Relaxed structures from a DFT study of Mn on Ru's site at the I1 stacking fault on (0001) in Ru (P63/mmc)

They can include metastable forms and reference structures, such as a clean host or a free molecule. Learned potentials proposed many of the starting structures, and made any amorphous part.

A guest at one site (MnRu131, net moment 2.2 μB), relaxed in r2SCAN:
132
Lattice="8.1128 -4.6839 0 0 9.3679 0 -1.3521 0.7807 23.4827" pbc="T T T"
Ru 6.768 -3.904 2.107
Ru 5.416 -1.565 2.108
Mn 1.36 0.776 2.111
Ru 4.066 0.78 2.108
Ru 6.768 0.776 2.108
Ru 0.004 3.117 2.107
Ru 2.717 3.118 2.108
Ru 5.417 3.118 2.107
Ru 1.36 5.459 2.107
Ru 4.064 5.46 2.108
Ru 0.011 7.798 2.108
Ru 2.709 7.799 2.108
Ru 4.064 -2.346 4.248
Ru 6.77 -2.348 4.243
Ru 5.416 -0.005 4.248
Ru 4.06 2.337 4.243
Ru 6.767 2.338 4.247
Ru 0.008 4.681 4.248
Ru 2.711 4.681 4.247
Ru 5.415 4.679 4.248
Ru 1.358 7.026 4.243
Ru 0.011 -0.002 4.257
Ru 2.708 -0.002 4.259
Ru 1.359 2.334 4.257
Ru 6.766 -3.905 6.382
Ru 5.416 -1.565 6.377
Ru 1.358 0.777 6.372
Ru 4.065 0.779 6.383
Ru 6.768 0.777 6.381
Ru 0.005 3.119 6.382
Ru 2.713 3.118 6.384
Ru 5.415 3.118 6.376
Ru 1.359 5.461 6.376
Ru 4.063 5.461 6.381
Ru 0.008 7.801 6.384
Ru 2.71 7.8 6.383
Ru 4.061 -2.345 8.487
Ru 6.766 -2.345 8.483
Ru 0.004 -0.003 8.487
Ru 2.709 -0.002 8.487
Ru 5.413 -0.003 8.487
Ru 1.357 2.34 8.487
Ru 4.061 2.339 8.482
Ru 6.765 2.339 8.487
Ru 0.005 4.681 8.487
Ru 2.709 4.681 8.487
Ru 5.413 4.681 8.487
Ru 1.357 7.023 8.482
Ru 1.354 0.78 10.647
Ru 2.704 -1.56 10.659
Ru 5.41 -1.562 10.658
Ru 4.055 0.78 10.659
Ru 6.761 0.781 10.655
Ru 0 3.125 10.659
Ru 2.704 3.122 10.661
Ru 5.409 3.124 10.656
Ru 1.351 5.464 10.656
Ru 4.057 5.464 10.655
Ru 6.759 5.463 10.659
Ru 0 7.807 10.661
Ru 5.404 -3.12 12.826
Ru 1.347 -0.778 12.827
Ru 4.052 -0.778 12.826
Ru 6.756 -0.778 12.826
Ru -0.004 1.563 12.83
Ru 2.699 1.565 12.827
Ru 5.404 1.564 12.827
Ru 1.348 3.906 12.826
Ru 4.051 3.906 12.827
Ru 6.756 3.905 12.826
Ru -0.005 6.249 12.827
Ru 2.7 6.248 12.827
Ru 6.755 -3.899 14.931
Ru 2.697 -1.557 14.933
Ru 5.402 -1.558 14.933
Ru 1.345 0.785 14.93
Ru 4.049 0.785 14.933
Ru 6.754 0.784 14.933
Ru -0.007 3.125 14.931
Ru 2.697 3.126 14.934
Ru 5.402 3.126 14.933
Ru 1.346 5.469 14.933
Ru 4.05 5.469 14.933
Ru -0.006 7.811 14.934
Ru 5.402 -3.119 17.064
Ru 1.345 -0.776 17.064
Ru 4.05 -0.777 17.065
Ru 6.754 -0.777 17.064
Ru -0.006 1.565 17.075
Ru 2.697 1.565 17.064
Ru 5.402 1.565 17.067
Ru 1.346 3.907 17.063
Ru 4.049 3.907 17.066
Ru 6.755 3.907 17.063
Ru -0.007 6.25 17.066
Ru 2.698 6.249 17.067
Ru 6.753 -3.899 19.205
Ru 2.696 -1.557 19.204
Ru 5.401 -1.557 19.209
Ru 1.345 0.785 19.205
Ru 4.049 0.786 19.204
Ru 6.753 0.785 19.204
Ru -0.008 3.127 19.205
Ru 2.696 3.126 19.21
Ru 5.401 3.126 19.203
Ru 1.345 5.469 19.203
Ru 4.048 5.469 19.204
Ru -0.007 7.812 19.21
Ru 5.405 -3.121 21.33
Ru 4.054 -0.779 21.337
Ru 6.757 -0.778 21.33
Ru -0.003 1.563 21.342
Ru 2.704 1.564 21.33
Ru 5.406 1.563 21.333
Ru 1.352 3.905 21.33
Ru 4.054 3.904 21.337
Ru 6.759 3.902 21.33
Ru -0.002 6.247 21.337
Ru 2.702 6.247 21.333
Ru 1.349 8.587 21.33
Ru 2.707 -1.562 23.461
Ru 5.414 -1.564 23.465
Ru -1.346 0.782 23.452
Ru 1.349 0.782 23.451
Ru 4.059 0.779 23.461
Ru 0.002 3.117 23.452
Ru 2.703 3.12 23.466
Ru 5.41 3.121 23.461
Ru -1.35 5.465 23.461
Ru 1.354 5.464 23.461
Ru 4.058 5.462 23.461
Ru 0.002 7.809 23.466

A guest at one site (MnRu131, net moment 2.2 μB), relaxed in r2SCAN:
132
Lattice="8.1128 -4.6839 0 0 9.3679 0 -1.3521 0.7807 23.4827" pbc="T T T"
Ru 6.769 -3.908 2.107
Ru 2.711 -1.565 2.106
Ru 5.417 -1.566 2.107
Ru 1.359 0.777 2.116
Ru 4.063 0.777 2.106
Ru 6.768 0.777 2.109
Ru 0.008 3.118 2.107
Ru 2.712 3.118 2.105
Ru 5.415 3.118 2.108
Ru 1.359 5.461 2.108
Ru 4.064 5.46 2.109
Ru 0.008 7.802 2.105
Ru 4.062 -2.345 4.246
Ru 0.006 -0.004 4.247
Ru 2.711 -0.004 4.246
Ru 5.415 -0.003 4.246
Ru 1.359 2.339 4.247
Ru 6.767 2.338 4.246
Ru 0.006 4.681 4.246
Ru 2.711 4.681 4.246
Ru 5.415 4.68 4.246
Ru 6.767 -2.345 4.251
Ru 4.063 2.338 4.253
Ru 1.358 7.022 4.253
Ru 6.769 -3.907 6.376
Ru 2.711 -1.564 6.377
Ru 5.416 -1.565 6.383
Ru 1.359 0.777 6.385
Ru 4.062 0.776 6.377
Ru 6.767 0.777 6.38
Ru 0.007 3.118 6.376
Ru 2.709 3.118 6.376
Ru 5.414 3.118 6.384
Ru 1.359 5.462 6.384
Ru 4.063 5.461 6.38
Ru 0.006 7.804 6.376
Ru 4.062 -2.344 8.483
Ru 6.77 -2.347 8.493
Ru 0.009 0 8.488
Ru 2.704 0 8.487
Ru 5.413 -0.004 8.483
Ru 1.356 2.334 8.488
Ru 4.056 2.337 8.492
Ru 6.765 2.34 8.483
Ru 0.006 4.681 8.482
Ru 2.708 4.682 8.483
Ru 5.414 4.68 8.482
Ru 1.356 7.029 8.492
Ru 5.409 -1.561 10.656
Mn 1.352 0.781 10.656
Ru 4.087 0.782 10.658
Ru 6.76 0.779 10.656
Ru -0.014 3.149 10.655
Ru 5.409 3.123 10.656
Ru 2.721 3.152 10.656
Ru 1.352 5.465 10.656
Ru 4.057 5.466 10.656
Ru 6.731 5.464 10.655
Ru -0.017 7.778 10.656
Ru 2.719 7.78 10.658
Ru 5.404 -3.119 12.83
Ru 1.348 -0.773 12.825
Ru 4.047 -0.775 12.82
Ru 6.755 -0.778 12.83
Ru 0 1.561 12.826
Ru 2.695 1.561 12.825
Ru 5.403 1.565 12.831
Ru 1.348 3.9 12.82
Ru 4.053 3.906 12.83
Ru 6.761 3.908 12.82
Ru -0.004 6.247 12.83
Ru 2.699 6.248 12.831
Ru 6.755 -3.899 14.936
Ru 2.697 -1.556 14.937
Ru 5.401 -1.557 14.93
Ru 1.345 0.785 14.928
Ru 4.049 0.784 14.937
Ru 6.754 0.784 14.933
Ru -0.006 3.125 14.936
Ru 2.698 3.125 14.937
Ru 5.403 3.127 14.929
Ru 1.346 5.467 14.929
Ru 4.05 5.468 14.933
Ru -0.005 7.811 14.937
Ru 5.403 -3.119 17.067
Ru 1.346 -0.777 17.066
Ru 4.051 -0.777 17.062
Ru 6.755 -0.777 17.067
Ru -0.007 1.565 17.067
Ru 2.698 1.565 17.066
Ru 5.402 1.565 17.067
Ru 1.346 3.907 17.06
Ru 4.05 3.907 17.067
Ru 6.754 3.907 17.06
Ru -0.007 6.249 17.067
Ru 2.698 6.249 17.067
Ru 6.754 -3.9 19.207
Ru 2.697 -1.557 19.205
Ru 5.4 -1.557 19.206
Ru 1.345 0.785 19.197
Ru 4.048 0.785 19.205
Ru 6.753 0.785 19.204
Ru -0.007 3.127 19.207
Ru 2.697 3.127 19.207
Ru 5.402 3.127 19.205
Ru 1.345 5.468 19.205
Ru 4.049 5.469 19.204
Ru -0.008 7.811 19.207
Ru 5.406 -3.122 21.333
Ru 1.35 -0.779 21.336
Ru 4.054 -0.779 21.333
Ru 6.759 -0.779 21.333
Ru -0.001 1.562 21.336
Ru 2.702 1.562 21.336
Ru 5.406 1.562 21.335
Ru 1.35 3.904 21.333
Ru 4.054 3.904 21.333
Ru 6.759 3.904 21.333
Ru -0.002 6.247 21.333
Ru 2.702 6.247 21.335
Ru 2.706 -1.563 23.463
Ru 5.411 -1.563 23.462
Ru -1.35 0.78 23.46
Ru 1.353 0.78 23.46
Ru 4.059 0.78 23.463
Ru 0.002 3.121 23.46
Ru 2.706 3.122 23.463
Ru 5.411 3.122 23.462
Ru -1.35 5.463 23.461
Ru 1.354 5.463 23.462
Ru 4.059 5.464 23.461
Ru 0.002 7.806 23.463

A guest at one site (MnRu131, net moment 2.3 μB), relaxed in r2SCAN:
132
Lattice="8.1128 -4.6839 0 0 9.3679 0 -1.3521 0.7807 23.4827" pbc="T T T"
Ru 6.77 -3.908 2.114
Ru 2.712 -1.566 2.105
Ru 5.415 -1.566 2.106
Ru 1.359 0.776 2.108
Ru 4.063 0.777 2.114
Ru 6.768 0.777 2.106
Ru 0.007 3.119 2.108
Ru 2.712 3.119 2.108
Ru 5.416 3.118 2.105
Ru 1.361 5.459 2.114
Ru 4.064 5.461 2.105
Ru 0.007 7.802 2.105
Ru 4.062 -2.346 4.247
Ru 6.765 -2.347 4.241
Ru 2.713 -0.005 4.242
Ru 4.065 2.337 4.242
Ru 6.767 2.339 4.247
Ru 0.006 4.683 4.241
Ru 2.71 4.683 4.241
Ru 0.004 9.363 4.241
Ru 5.414 -0.003 4.25
Ru 1.359 2.338 4.256
Ru 5.415 4.681 4.251
Ru 1.358 7.022 4.251
Ru 6.772 -3.904 6.382
Ru 2.711 -1.565 6.38
Ru 5.414 -1.565 6.379
Ru 1.358 0.782 6.367
Ru 4.057 0.78 6.382
Ru 6.767 0.778 6.379
Ru 0.012 3.116 6.365
Ru 2.706 3.117 6.367
Ru 5.415 3.119 6.38
Ru 1.358 5.455 6.382
Ru 4.063 5.462 6.379
Ru 0.005 7.802 6.379
Ru 4.061 -2.344 8.487
Ru 6.766 -2.349 8.486
Ru 0 -0.001 8.485
Ru 2.712 0 8.487
Ru 5.413 -0.002 8.484
Mn 1.356 2.34 8.509
Ru 4.061 2.335 8.487
Ru 6.765 2.339 8.487
Ru 0.009 4.683 8.486
Ru 2.705 4.684 8.485
Ru 5.414 4.681 8.484
Ru 1.357 7.023 8.484
Ru 6.77 -3.901 10.65
Ru 1.354 5.456 10.65
Ru 2.695 -1.556 10.658
Ru 5.417 -1.553 10.657
Ru 1.348 0.749 10.68
Ru 4.05 0.784 10.651
Ru 6.758 0.769 10.657
Ru -0.022 3.135 10.682
Ru 2.73 3.142 10.68
Ru 5.399 3.128 10.658
Ru 4.055 5.454 10.656
Ru 0.008 7.813 10.656
Ru 1.348 -0.776 12.821
Ru 4.054 -0.777 12.828
Ru 6.758 -0.779 12.82
Ru -0.004 1.563 12.827
Ru 2.7 1.564 12.827
Ru 5.405 1.562 12.828
Ru 1.348 3.906 12.827
Ru 4.051 3.905 12.821
Ru 6.755 3.907 12.829
Ru -0.003 6.25 12.828
Ru 2.698 6.249 12.829
Ru 5.403 6.245 12.828
Ru 6.756 -3.899 14.929
Ru 2.698 -1.557 14.933
Ru 5.403 -1.559 14.931
Ru 1.347 0.786 14.936
Ru 4.048 0.785 14.93
Ru 6.756 0.784 14.931
Ru -0.007 3.127 14.938
Ru 2.696 3.124 14.936
Ru 5.402 3.126 14.933
Ru 1.346 5.466 14.929
Ru 4.05 5.469 14.932
Ru -0.007 7.81 14.932
Ru 5.403 -3.119 17.069
Ru 1.345 -0.777 17.063
Ru 4.051 -0.776 17.066
Ru 6.755 -0.777 17.065
Ru -0.007 1.565 17.067
Ru 2.699 1.564 17.069
Ru 5.402 1.564 17.066
Ru 1.345 3.908 17.067
Ru 4.05 3.908 17.063
Ru 6.754 3.908 17.066
Ru -0.006 6.249 17.069
Ru 2.697 6.249 17.066
Ru 6.753 -3.9 19.203
Ru 2.697 -1.557 19.206
Ru 5.401 -1.557 19.204
Ru 1.345 0.785 19.205
Ru 4.049 0.785 19.203
Ru 6.753 0.785 19.204
Ru -0.007 3.127 19.21
Ru 2.697 3.127 19.205
Ru 5.401 3.127 19.206
Ru 1.345 5.469 19.203
Ru 4.049 5.469 19.205
Ru -0.007 7.811 19.205
Ru 5.407 -3.122 21.335
Ru 1.35 -0.779 21.332
Ru 4.054 -0.779 21.334
Ru 6.76 -0.78 21.329
Ru -0.003 1.562 21.331
Ru 2.702 1.562 21.335
Ru 5.406 1.562 21.334
Ru 1.35 3.905 21.331
Ru 4.054 3.904 21.332
Ru 6.758 3.905 21.334
Ru -0.002 6.246 21.335
Ru 2.701 6.247 21.334
Ru 2.706 -1.563 23.462
Ru 5.412 -1.563 23.459
Ru -1.35 0.781 23.458
Ru 1.354 0.78 23.46
Ru 4.057 0.78 23.461
Ru 0.002 3.121 23.47
Ru 2.706 3.121 23.46
Ru 5.411 3.122 23.462
Ru -1.349 5.463 23.459
Ru 1.353 5.463 23.458
Ru 4.059 5.464 23.461
Ru 0.002 7.804 23.461

A guest at one site (MnRu131, net moment 1.6 μB), relaxed in r2SCAN:
132
Lattice="8.1128 -4.6839 0 0 9.3679 0 -1.3521 0.7807 23.4827" pbc="T T T"
Ru 6.766 -3.907 2.107
Ru 5.416 -1.566 2.111
Ru 1.36 0.776 2.119
Ru 4.065 0.777 2.106
Ru 6.769 0.776 2.107
Ru 0.006 3.12 2.107
Ru 2.713 3.12 2.105
Ru 5.416 3.118 2.11
Ru 1.36 5.461 2.11
Ru 4.064 5.46 2.107
Ru 0.007 7.801 2.105
Ru 2.712 7.801 2.106
Ru 4.064 -2.346 4.248
Ru 0.012 -0.001 4.239
Ru 2.706 -0.001 4.238
Ru 5.415 -0.004 4.248
Ru 1.359 2.332 4.239
Ru 6.766 2.338 4.248
Ru 0.007 4.681 4.248
Ru 2.71 4.681 4.248
Ru 5.414 4.679 4.248
Ru 6.769 -2.347 4.25
Ru 4.06 2.338 4.25
Ru 1.358 7.025 4.25
Ru 6.768 -3.903 6.379
Ru 5.414 -1.564 6.379
Mn 1.358 0.777 6.387
Ru 4.062 0.781 6.38
Ru 6.767 0.777 6.38
Ru 0.004 3.116 6.379
Ru 2.714 3.116 6.38
Ru 5.416 3.119 6.379
Ru 1.359 5.46 6.379
Ru 4.063 5.461 6.38
Ru 0.011 7.801 6.38
Ru 2.707 7.802 6.38
Ru 4.063 -2.344 8.486
Ru 6.766 -2.345 8.483
Ru 0.013 0.001 8.49
Ru 2.7 0.003 8.492
Ru 5.413 -0.004 8.486
Ru 1.357 2.33 8.49
Ru 4.06 2.339 8.482
Ru 6.764 2.34 8.486
Ru 0.006 4.682 8.486
Ru 2.708 4.682 8.486
Ru 5.413 4.68 8.486
Ru 1.356 7.024 8.482
Ru 1.351 0.781 10.645
Ru 2.709 -1.561 10.659
Ru 5.406 -1.56 10.653
Ru 4.058 0.776 10.659
Ru 6.761 0.782 10.657
Ru 0.004 3.127 10.66
Ru 2.702 3.127 10.66
Ru 5.411 3.124 10.653
Ru 1.352 5.461 10.653
Ru 4.056 5.464 10.657
Ru 6.759 5.459 10.66
Ru -0.005 7.806 10.66
Ru 5.405 -3.121 12.825
Ru 1.348 -0.777 12.828
Ru 4.052 -0.778 12.826
Ru 6.757 -0.778 12.825
Ru -0.005 1.564 12.828
Ru 2.699 1.564 12.828
Ru 5.403 1.564 12.826
Ru 1.348 3.905 12.826
Ru 4.052 3.905 12.826
Ru 6.757 3.906 12.826
Ru -0.004 6.248 12.826
Ru 2.699 6.249 12.826
Ru 6.755 -3.899 14.934
Ru 2.697 -1.558 14.934
Ru 5.403 -1.558 14.932
Ru 1.345 0.785 14.93
Ru 4.05 0.785 14.934
Ru 6.754 0.785 14.933
Ru -0.007 3.125 14.934
Ru 2.698 3.126 14.935
Ru 5.402 3.126 14.932
Ru 1.346 5.469 14.932
Ru 4.05 5.468 14.933
Ru -0.006 7.81 14.935
Ru 5.402 -3.119 17.065
Ru 1.346 -0.776 17.066
Ru 4.05 -0.777 17.065
Ru 6.754 -0.777 17.065
Ru -0.006 1.565 17.07
Ru 2.697 1.565 17.066
Ru 5.403 1.565 17.066
Ru 1.346 3.908 17.064
Ru 4.05 3.907 17.066
Ru 6.754 3.907 17.064
Ru -0.007 6.249 17.066
Ru 2.698 6.249 17.066
Ru 6.754 -3.899 19.204
Ru 2.696 -1.557 19.205
Ru 5.401 -1.557 19.205
Ru 1.345 0.785 19.203
Ru 4.049 0.785 19.205
Ru 6.753 0.785 19.205
Ru -0.007 3.126 19.204
Ru 2.697 3.127 19.206
Ru 5.401 3.127 19.204
Ru 1.345 5.469 19.204
Ru 4.049 5.469 19.205
Ru -0.007 7.811 19.206
Ru 5.407 -3.122 21.332
Ru 1.35 -0.779 21.333
Ru 4.055 -0.78 21.334
Ru 6.759 -0.78 21.332
Ru -0.002 1.562 21.34
Ru 2.701 1.563 21.333
Ru 5.406 1.562 21.334
Ru 1.35 3.904 21.332
Ru 4.054 3.905 21.334
Ru 6.759 3.905 21.332
Ru -0.003 6.247 21.334
Ru 2.702 6.247 21.334
Ru 2.706 -1.563 23.461
Ru 5.412 -1.563 23.465
Ru -1.35 0.78 23.463
Ru 1.354 0.78 23.462
Ru 4.059 0.78 23.461
Ru 0.002 3.121 23.463
Ru 2.706 3.12 23.466
Ru 5.411 3.121 23.461
Ru -1.35 5.463 23.461
Ru 1.355 5.464 23.461
Ru 4.058 5.464 23.461
Ru 0.003 7.806 23.466

A guest at one site (MnRu131, net moment 1.9 μB), relaxed in r2SCAN:
132
Lattice="8.1128 -4.6839 0 0 9.3679 0 -1.3521 0.7807 23.4827" pbc="T T T"
Ru 6.773 -3.911 2.116
Ru 2.71 -1.565 2.104
Ru 5.415 -1.566 2.108
Ru 1.355 0.774 2.117
Ru 4.065 0.777 2.108
Ru 6.769 0.775 2.108
Ru 0.008 3.116 2.104
Ru 2.713 3.118 2.108
Ru 5.418 3.119 2.104
Ru 1.359 5.459 2.108
Ru 4.064 5.461 2.108
Ru 0.007 7.807 2.117
Ru 4.063 -2.346 4.245
Ru 6.767 -2.344 4.25
Ru 0.007 -0.004 4.237
Ru 2.713 -0.004 4.25
Ru 5.415 -0.004 4.248
Ru 4.063 2.338 4.245
Ru 0.007 4.68 4.245
Ru 2.711 4.68 4.248
Ru 5.414 4.679 4.25
Ru 1.36 7.021 4.25
Ru 1.359 2.34 4.251
Ru 6.766 2.337 4.251
Ru 6.768 -3.907 6.379
Ru 2.711 -1.565 6.377
Ru 5.416 -1.565 6.38
Ru 1.359 0.777 6.379
Ru 4.064 0.776 6.38
Ru 6.767 0.777 6.381
Ru 0.007 3.118 6.376
Ru 2.711 3.119 6.381
Ru 5.416 3.119 6.376
Ru 1.36 5.46 6.38
Ru 4.063 5.46 6.38
Ru 0.007 7.803 6.379
Ru 4.061 -2.344 8.487
Ru 6.766 -2.346 8.487
Ru 0.005 -0.003 8.48
Ru 2.709 -0.002 8.487
Ru 5.413 -0.003 8.486
Ru 1.356 2.339 8.487
Ru 4.062 2.339 8.486
Ru 6.765 2.34 8.487
Ru 0.005 4.68 8.486
Ru 2.709 4.681 8.486
Ru 5.414 4.681 8.487
Ru 1.356 7.023 8.487
Ru 6.761 -3.903 10.663
Ru 2.705 -1.562 10.656
Ru 5.408 -1.562 10.656
Ru 1.353 0.782 10.658
Ru 4.056 0.781 10.656
Ru 6.761 0.782 10.656
Ru 0.001 3.122 10.656
Ru 2.703 3.122 10.656
Ru 5.41 3.122 10.656
Ru 1.352 5.465 10.656
Ru 4.057 5.465 10.656
Ru -0.001 7.805 10.658
Ru 5.405 -3.121 12.825
Ru 1.347 -0.778 12.827
Ru 4.052 -0.778 12.827
Ru 6.756 -0.777 12.827
Ru -0.005 1.564 12.825
Ru 2.699 1.564 12.826
Ru 5.404 1.564 12.827
Ru 1.347 3.906 12.827
Ru 4.051 3.906 12.827
Ru 6.756 3.906 12.825
Ru -0.004 6.248 12.826
Ru 2.7 6.248 12.827
Ru 6.754 -3.9 14.94
Ru 2.697 -1.557 14.933
Ru 5.402 -1.558 14.931
Ru 1.345 0.784 14.932
Ru 4.05 0.784 14.934
Ru 6.754 0.784 14.933
Ru -0.007 3.126 14.932
Ru 2.698 3.127 14.933
Ru 5.402 3.127 14.932
Ru 1.346 5.468 14.934
Ru 4.05 5.468 14.931
Ru -0.007 7.811 14.932
Ru 5.401 -3.119 17.066
Ru 1.345 -0.776 17.069
Ru 4.05 -0.776 17.065
Ru 6.754 -0.778 17.07
Ru -0.006 1.565 17.066
Ru 2.698 1.565 17.065
Ru 5.401 1.565 17.064
Ru 1.345 3.908 17.064
Ru 4.051 3.908 17.07
Ru 6.754 3.906 17.066
Ru -0.006 6.249 17.065
Ru 2.697 6.249 17.065
Ru 6.753 -3.899 19.214
Ru 2.696 -1.557 19.208
Ru 5.401 -1.554 19.202
Ru 1.346 0.784 19.202
Ru 4.048 0.785 19.204
Ru 6.753 0.784 19.208
Ru -0.008 3.129 19.202
Ru 2.697 3.128 19.208
Ru 5.399 3.126 19.202
Ru 1.344 5.469 19.204
Ru 4.047 5.468 19.202
Ru -0.006 7.81 19.202
Ru 5.411 -3.124 21.324
Ru 1.347 -0.778 21.338
Ru 4.052 -0.779 21.334
Ru 6.759 -0.782 21.338
Ru -0.008 1.56 21.325
Ru 2.702 1.564 21.334
Ru 5.406 1.562 21.333
Ru 1.351 3.905 21.333
Ru 4.057 3.906 21.338
Ru 6.758 3.911 21.325
Ru -0.003 6.246 21.334
Ru 2.701 6.248 21.334
Ru 2.707 -1.563 23.461
Ru 5.414 -1.56 23.461
Mn -1.35 0.779 23.465
Ru 1.355 0.776 23.462
Ru 4.059 0.779 23.462
Ru -0.001 3.124 23.462
Ru 2.705 3.121 23.462
Ru 5.407 3.123 23.462
Ru -1.35 5.464 23.462
Ru 1.354 5.463 23.462
Ru 4.058 5.459 23.461
Ru 0.005 7.807 23.462
